Relaxed crystal structures

Sr2B5O9(OH)·H2O (P1), relaxed in r2SCAN:
{"group": "P1", "cell": {"a": 6.496, "b": 6.512, "c": 11.329, "alpha": 88.34, "beta": 86.12, "gamma": 61.37}, "sites": [["Sr", "1a", 0, 0, 0], ["Sr", "1a", 0.0037, 0.8127, 0.4761], ["Sr", "1a", 0.4133, 0.9531, 0.6878], ["Sr", "1a", 0.4127, 0.4542, 0.1946], ["H", "1a", 0.9254, 0.6465, 0.7261], ["H", "1a", 0.963, 0.2592, 0.2275], ["H", "1a", 0.8686, 0.2082, 0.7616], ["H", "1a", 0.8977, 0.7478, 0.2357], ["H", "1a", 0.923, 0.94, 0.7351], ["H", "1a", 0.92, 1.0307, 0.2331], ["B", "1a", 0.3118, 0.3432, 0.9562], ["B", "1a", 0.3534, 0.1614, 0.4163], ["B", "1a", 0.403, 0.4136, 0.7477], ["B", "1a", 0.4158, 0.918, 0.2394], ["B", "1a", 0.4948, 0.603, 0.9089], ["B", "1a", 0.4934, 0.4106, 0.5217], ["B", "1a", 0.5299, 0.9154, 0.0144], ["B", "1a", 0.5759, 0.7244, 0.4328], ["B", "1a", 0.8713, 0.5237, 0.995], ["B", "1a", 0.9059, 0.331, 0.4746], ["O", "1a", 0.0165, 0.7916, 0.249], ["O", "1a", 0.0962, 0.3572, 0.0147], ["O", "1a", 0.1385, 0.1689, 0.4791], ["O", "1a", 0.3099, 0.3137, 0.8275], ["O", "1a", 0.3183, 0.5624, 0.9772], ["O", "1a", 0.3362, 0.1365, 0.2853], ["O", "1a", 0.3732, 0.3717, 0.4266], ["O", "1a", 0.3992, 0.3581, 0.6333], ["O", "1a", 0.4001, 0.8811, 0.1228], ["O", "1a", 0.4412, 0.8476, 0.9156], ["O", "1a", 0.4415, 0.6568, 0.5192], ["O", "1a", 0.497, 0.5499, 0.7811], ["O", "1a", 0.5039, 0.7249, 0.3108], ["O", "1a", 0.5107, 0.1458, 0.0079], ["O", "1a", 0.5515, 0.9522, 0.4603], ["O", "1a", 0.7304, 0.445, 0.9513], ["O", "1a", 0.7503, 0.2538, 0.5117], ["O", "1a", 0.7866, 0.7529, 0.0235], ["O", "1a", 0.831, 0.5532, 0.4343], ["O", "1a", 0.8508, 0.2104, 0.2075], ["O", "1a", 0.8515, 0.7932, 0.6847], ["O", "1a", 0.9885, 0.0475, 0.7706]]}

B2O3 (I4/mcm), relaxed in r2SCAN:
{"group": "I4/mcm", "cell": {"a": 8.407, "c": 6.152}, "sites": [["B", "16k", 0.0896, 0.1997, 0], ["O", "16k", 0.19, 0.0725, 0], ["O", "8h", 0.3502, 0.8502, 0]]}

B2O3 (P63/mcm), relaxed in r2SCAN:
{"group": "P6_3/mcm", "cell": {"a": 4.368, "c": 7.059}, "sites": [["B", "4c", "1/3", "2/3", 0.25], ["O", "6g", 0.38, 0, 0.25]]}

B2O3 (C2/c), relaxed in r2SCAN:
{"group": "C2/c", "cell": {"a": 7.572, "b": 4.363, "c": 6.597, "beta": 113.73}, "sites": [["B", "8f", 0.167, 0.3999, 0.2503], ["O", "4e", 0, 0.5205, 0.25], ["O", "8f", 0.1955, 0.0902, 0.265]]}
